Relaxed surfaces of Ti2SnC (P63/mmc)

Miller indices refer to the conventional cell with roughly a = 3.2 Å, c = 13.7 Å. A slab's termination, or an adsorbate's site, needn't be the most stable one. Unless it was free, the lattice is the bulk crystal's, which may come from another functional.

A (0001) slab with Sn beyond the crystal's formula (C2Sn3Ti4), relaxed in r2SCAN:
9
Lattice="3.1635 0 0 -1.5817 2.7397 0 0 0 28.4377" pbc="T T F"
Sn 1.582 0.913 7.162
Ti 0 1.826 9.675
C 0 0 10.779
Ti 1.582 0.913 11.892
Sn 0 1.826 14.219
Ti 1.582 0.913 16.546
C 0 0 17.659
Ti 0 1.826 18.763
Sn 1.582 0.913 21.275

A (0001) slab with CTi2 beyond the crystal's formula (C3Sn2Ti6), relaxed in r2SCAN:
11
Lattice="3.1635 0 0 -1.5817 2.7397 0 0 0 30.6595" pbc="T T F"
Ti 1.582 0.913 7.371
C 0 0 8.425
Ti 0 1.826 9.569
Sn 1.582 0.913 11.896
Ti 0 1.826 14.217
C 0 0 15.33
Ti 1.582 0.913 16.443
Sn 0 1.826 18.764
Ti 1.582 0.913 21.091
C 0 0 22.234
Ti 0 1.826 23.289
